Relaxed structures: Pnma LaAsTe(101) on Ibam SiS2(010)

3 cells of LaAsTe(101) on 5 of SiS2(010), with [010] along [10-2]; the film is strained by −1.3% and −4.5% in the plane and +2.6% along its normal. The learned potential PET-MAD placed the film on the substrate, for up to three pairs of terminations. DFT then relaxed up to 6 Å on each side of the interface, with the rest of the substrate held and the rest of the film rigid, and the same atoms of each slab alone.

The interface (48 As, 48 La, 80 S, 40 Si and 48 Te atoms), relaxed in r2SCAN+rVV10:
264
Lattice="-11.0491 5.5796 0 -5.5245 -11.1591 0 0 0 57.6" pbc="T T F"
S -8.289 -9.513 6.685
S -11.052 -7.218 6.689
S -5.527 -7.218 6.689
S -13.813 -3.933 6.685
S -8.289 -3.933 6.685
S -2.764 -3.933 6.685
S -11.052 -1.639 6.689
S -5.527 -1.639 6.689
S -8.289 1.646 6.685
S -11.052 3.941 6.689
Si -9.671 -8.367 7.839
Si -6.908 -8.366 7.839
Si -4.146 -8.367 7.839
Si -12.433 -2.786 7.839
Si -9.671 -2.788 7.839
Si -6.908 -2.786 7.839
Si -4.146 -2.788 7.839
Si -1.384 -2.786 7.839
Si -9.671 2.792 7.839
Si -6.908 2.793 7.839
S -5.527 -9.528 8.975
S -8.29 -7.212 8.981
S -11.052 -3.949 8.975
S -5.527 -3.949 8.975
S -13.814 -1.632 8.981
S -8.29 -1.632 8.981
S -2.765 -1.632 8.981
S -11.051 1.631 8.975
S -5.527 1.631 8.975
S -8.29 3.947 8.981
S -11.049 -6.747 11.549
S -5.524 -6.747 11.549
S -13.811 -4.412 11.549
S -8.287 -4.412 11.549
S -2.762 -4.412 11.549
S -11.049 -1.167 11.549
S -5.524 -1.167 11.549
S -8.287 1.167 11.549
S -2.762 1.167 11.549
S -11.049 4.412 11.549
Si -15.193 -5.579 12.677
Si -12.43 -5.579 12.677
Si -9.668 -5.58 12.677
Si -6.906 -5.579 12.677
Si -4.143 -5.58 12.677
Si -12.43 0 12.677
Si -9.668 0 12.677
Si -6.906 0 12.677
Si -4.143 0 12.677
Si -1.381 0 12.677
S -5.525 -9.992 13.805
S -13.811 -6.747 13.805
S -8.287 -6.747 13.805
S -11.049 -4.412 13.805
S -5.525 -4.412 13.805
S -13.811 -1.167 13.805
S -8.287 -1.167 13.805
S -2.762 -1.167 13.805
S -11.049 1.167 13.805
S -5.524 1.167 13.805
S -8.287 -9.537 16.296
S -11.049 -7.202 16.296
S -5.525 -7.202 16.296
S -13.811 -3.957 16.296
S -8.287 -3.957 16.296
S -2.762 -3.957 16.296
S -11.049 -1.623 16.296
S -5.524 -1.622 16.296
S -8.287 1.623 16.296
S -11.049 3.957 16.296
Si -9.668 -8.369 17.424
Si -6.906 -8.369 17.424
Si -4.143 -8.369 17.424
Si -12.43 -2.79 17.424
Si -9.668 -2.79 17.424
Si -6.906 -2.79 17.424
Si -4.143 -2.79 17.424
Si -1.381 -2.79 17.424
Si -9.668 2.79 17.424
Si -6.906 2.79 17.424
S -5.524 -9.537 18.552
S -8.287 -7.202 18.552
S -11.049 -3.957 18.552
S -5.524 -3.957 18.552
S -13.811 -1.623 18.552
S -8.287 -1.623 18.552
S -2.762 -1.622 18.552
S -11.049 1.623 18.552
S -5.524 1.622 18.552
S -8.287 3.957 18.552
S -5.476 -6.755 20.689
S -8.351 -4.5 20.765
S -2.626 -4.333 20.873
S -13.814 -4.397 21.031
S -11.219 -6.838 21.128
S -10.776 -0.978 21.187
S -2.792 1.079 21.214
S -5.646 -0.984 21.488
S -8.243 1.505 21.512
S -10.975 4.474 21.457
Si -6.845 -5.586 21.813
Si -4.097 -5.553 21.812
Si -9.644 -5.673 21.974
Si -12.382 0.06 22.114
Si -12.408 -5.443 22.239
Si -15.172 -5.317 22.388
Si -1.403 0.071 22.455
Si -9.665 0.27 22.535
Si -4.154 0.089 22.552
Si -6.905 0.297 22.668
S -8.173 -6.899 22.926
S -5.515 -4.343 22.858
S -13.853 -1.25 22.908
S -10.823 -4.324 23.15
S -5.558 -9.633 23.351
S -11.284 1.268 23.488
S -2.712 -1.009 23.708
S -13.749 -6.185 23.764
S -8.34 -0.768 23.834
S -5.395 1.321 23.774
Te -8.164 -4.1 25.718
Te -11.875 -2.235 25.752
Te -4.517 -6.031 25.872
La -7.423 -7.17 26.112
La -11.107 -5.322 26.135
La -14.79 -3.532 26.098
Te -3.176 1.272 26.936
Te -6.866 3.094 26.903
Te -10.596 4.921 26.903
As -2.832 -2.647 27.849
As -6.496 -0.775 27.839
As -10.187 1.081 27.841
La -5.77 -3.901 27.928
La -9.437 -2.034 27.895
La -13.125 -0.196 27.934
As -5.927 -8.816 28.31
As -9.585 -6.936 28.329
As -13.264 -5.072 28.34
As -7.082 -6.577 29.018
As -10.758 -4.697 29.028
As -14.447 -2.866 28.996
La -1.659 -0.306 29.329
La -5.341 1.571 29.325
La -9.02 3.43 29.305
As -8.282 0.281 29.446
As -4.604 -1.578 29.457
As -11.964 2.137 29.455
Te -4.189 -5.379 30.302
Te -7.877 -3.514 30.291
Te -11.542 -1.658 30.297
La -5.52 -8.105 31.413
La -9.203 -6.246 31.413
La -12.886 -4.386 31.413
Te -8.44 -9.341 31.496
Te -12.123 -7.481 31.496
Te -15.806 -5.621 31.496
Te -2.475 -1.948 32.213
Te -6.158 -0.088 32.213
Te -9.841 1.771 32.213
La -5.396 -3.182 32.291
La -9.079 -1.323 32.291
La -12.762 0.537 32.291
Te -6.735 -5.893 33.426
Te -10.418 -4.033 33.426
Te -14.101 -2.173 33.426
As -6.311 -9.726 34.268
As -9.994 -7.867 34.268
As -13.677 -6.007 34.268
La -3.705 0.189 34.312
La -7.388 2.049 34.312
La -11.071 3.909 34.312
As -3.825 -4.711 34.741
As -7.508 -2.851 34.741
As -11.191 -0.991 34.741
As -5.063 -2.476 35.405
As -8.746 -0.616 35.405
As -12.429 1.243 35.405
La -5.177 -7.377 35.838
La -8.86 -5.517 35.838
La -12.543 -3.657 35.838
As -8.091 -8.618 35.879
As -11.774 -6.758 35.879
As -15.457 -4.899 35.879
Te -2.147 -1.298 36.722
Te -5.83 0.562 36.722
Te -9.513 2.422 36.722
Te -6.41 -5.239 37.94
La -3.49 -4.004 37.857
Te -10.093 -3.379 37.94
La -7.173 -2.144 37.857
Te -13.776 -1.52 37.94
La -10.856 -0.284 37.857
Te -5.969 -9.006 38.657
Te -9.652 -7.146 38.657
Te -13.335 -5.286 38.657
La -3.366 0.919 38.735
La -7.049 2.779 38.735
La -10.732 4.639 38.735
Te -4.704 -1.791 39.87
Te -8.387 0.069 39.87
Te -12.07 1.929 39.87
As -4.28 -5.625 40.712
As -7.963 -3.765 40.712
As -11.646 -1.905 40.712
La -7.199 -6.868 40.756
La -10.882 -5.008 40.756
La -14.565 -3.148 40.756
As -1.795 -0.609 41.185
As -5.478 1.25 41.185
As -9.161 3.11 41.185
As -8.557 -9.534 41.849
As -12.24 -7.674 41.849
As -15.923 -5.814 41.849
As -6.061 -4.517 42.323
La -3.146 -3.275 42.282
As -9.744 -2.657 42.323
La -6.829 -1.415 42.282
As -13.427 -0.797 42.323
La -10.512 0.445 42.282
Te -5.641 -8.355 43.166
Te -9.324 -6.495 43.166
Te -13.007 -4.635 43.166
La -1.459 0.098 44.301
La -5.142 1.958 44.301
La -8.825 3.818 44.301
Te -4.379 -1.138 44.384
Te -8.062 0.722 44.384
Te -11.745 2.582 44.384
Te -3.939 -4.904 45.101
Te -7.622 -3.044 45.101
Te -11.305 -1.184 45.101
La -6.86 -6.138 45.179
La -10.543 -4.278 45.179
La -14.226 -2.418 45.179
Te -8.2 -8.87 46.35
Te -11.883 -7.011 46.35
Te -15.566 -5.151 46.35
As -2.242 -1.462 47.212
As -5.925 0.398 47.212
As -9.608 2.258 47.212
La -5.18 -2.772 47.294
La -8.863 -0.912 47.294
La -12.546 0.948 47.294
As -5.328 -7.696 47.52
As -9.011 -5.836 47.52
As -12.694 -3.977 47.52
As -6.516 -5.466 48.199
As -10.199 -3.606 48.199
As -13.882 -1.746 48.199
La -6.637 -10.348 48.77
La -10.32 -8.488 48.77
La -14.003 -6.628 48.77
As -4.039 -0.432 48.758
As -7.722 1.428 48.758
As -11.405 3.288 48.758
Te -3.623 -4.284 49.694
Te -7.306 -2.424 49.694
Te -10.989 -0.564 49.694
La -4.97 -7.011 50.34
La -8.653 -5.151 50.34
La -12.336 -3.291 50.34
Te -7.868 -8.179 50.948
Te -11.551 -6.319 50.948
Te -15.234 -4.46 50.948

The strained slab of Pnma LaAsTe(101) alone (48 As, 48 La and 48 Te atoms), relaxed in r2SCAN+rVV10:
144
Lattice="-11.0491 5.5796 0 -5.5245 -11.1591 0 0 0 38.4" pbc="T T F"
Te -4.477 -5.971 6.552
Te -8.16 -4.111 6.552
Te -11.843 -2.251 6.552
La -7.376 -7.143 7.076
La -11.059 -5.284 7.077
La -14.742 -3.424 7.077
Te -3.166 1.302 7.844
Te -6.849 3.16 7.842
Te -10.533 5.021 7.843
As -2.796 -2.603 8.742
As -6.479 -0.743 8.742
As -10.162 1.117 8.742
La -5.733 -3.873 8.771
La -9.416 -2.013 8.771
La -13.099 -0.153 8.771
As -5.875 -8.761 9.252
As -9.557 -6.901 9.252
As -13.24 -5.04 9.253
As -7.042 -6.519 9.938
As -10.724 -4.659 9.939
As -14.407 -2.799 9.938
La -1.637 -0.261 10.236
La -5.32 1.599 10.236
La -9.003 3.46 10.235
As -4.584 -1.561 10.349
As -8.267 0.299 10.349
As -11.95 2.159 10.349
Te -4.154 -5.332 11.175
Te -7.837 -3.472 11.175
Te -11.52 -1.612 11.175
La -5.492 -8.062 12.318
La -9.175 -6.203 12.318
La -12.858 -4.343 12.318
Te -8.412 -9.298 12.4
Te -12.095 -7.438 12.4
Te -15.778 -5.578 12.4
Te -2.447 -1.905 13.117
Te -6.13 -0.045 13.117
Te -9.813 1.815 13.117
La -5.368 -3.139 13.195
La -9.051 -1.279 13.195
La -12.734 0.58 13.195
Te -6.706 -5.85 14.33
Te -10.389 -3.99 14.33
Te -14.072 -2.13 14.33
As -6.283 -9.683 15.173
As -9.966 -7.824 15.173
As -13.649 -5.964 15.173
La -3.677 0.232 15.216
La -7.36 2.092 15.216
La -11.043 3.952 15.216
As -3.797 -4.668 15.645
As -7.48 -2.808 15.645
As -11.163 -0.948 15.645
As -5.035 -2.433 16.309
As -8.718 -0.573 16.309
As -12.401 1.287 16.309
La -5.148 -7.334 16.743
La -8.831 -5.474 16.743
La -12.514 -3.614 16.743
As -8.063 -8.575 16.783
As -11.746 -6.715 16.783
As -15.429 -4.856 16.783
Te -2.119 -1.255 17.626
Te -5.802 0.605 17.626
Te -9.485 2.465 17.626
Te -6.381 -5.196 18.844
La -3.461 -3.961 18.762
Te -10.064 -3.336 18.844
La -7.144 -2.101 18.762
Te -13.747 -1.477 18.844
La -10.827 -0.241 18.762
Te -5.941 -8.963 19.561
Te -9.624 -7.103 19.561
Te -13.307 -5.243 19.561
La -3.337 0.962 19.639
La -7.02 2.822 19.639
La -10.703 4.682 19.639
Te -4.676 -1.748 20.774
Te -8.359 0.112 20.774
Te -12.042 1.972 20.774
As -4.252 -5.582 21.617
As -7.935 -3.722 21.617
As -11.618 -1.862 21.617
La -7.17 -6.825 21.66
La -10.854 -4.965 21.66
La -14.537 -3.105 21.66
As -1.766 -0.566 22.089
As -5.449 1.294 22.089
As -9.133 3.153 22.089
As -8.529 -9.49 22.753
As -12.212 -7.631 22.753
As -15.895 -5.771 22.753
As -6.032 -4.474 23.227
La -3.118 -3.232 23.187
As -9.715 -2.614 23.227
La -6.801 -1.372 23.187
As -13.398 -0.754 23.227
La -10.484 0.488 23.187
Te -5.612 -8.312 24.07
Te -9.296 -6.452 24.07
Te -12.979 -4.592 24.07
La -1.431 0.141 25.205
La -5.114 2.001 25.205
La -8.797 3.861 25.205
Te -4.351 -1.095 25.288
Te -8.034 0.765 25.288
Te -11.717 2.625 25.288
Te -3.91 -4.861 26.005
Te -7.593 -3.001 26.005
Te -11.276 -1.141 26.005
La -6.831 -6.095 26.083
La -10.514 -4.235 26.083
La -14.197 -2.375 26.083
Te -8.171 -8.827 27.254
Te -11.854 -6.967 27.254
Te -15.537 -5.108 27.254
As -2.214 -1.419 28.116
As -5.897 0.441 28.116
As -9.58 2.301 28.116
La -5.152 -2.729 28.199
La -8.835 -0.869 28.199
La -12.518 0.991 28.199
As -5.299 -7.653 28.425
As -8.982 -5.793 28.425
As -12.665 -3.933 28.425
As -6.488 -5.423 29.104
As -10.171 -3.563 29.104
As -13.854 -1.703 29.104
La -6.609 -10.304 29.675
La -10.291 -8.444 29.675
La -13.975 -6.585 29.675
As -4.01 -0.389 29.662
As -7.693 1.471 29.662
As -11.376 3.331 29.662
Te -3.594 -4.241 30.598
Te -7.277 -2.381 30.598
Te -10.96 -0.521 30.598
La -4.941 -6.968 31.244
La -8.624 -5.108 31.244
La -12.307 -3.248 31.244
Te -7.84 -8.136 31.853
Te -11.523 -6.276 31.853
Te -15.206 -4.417 31.853
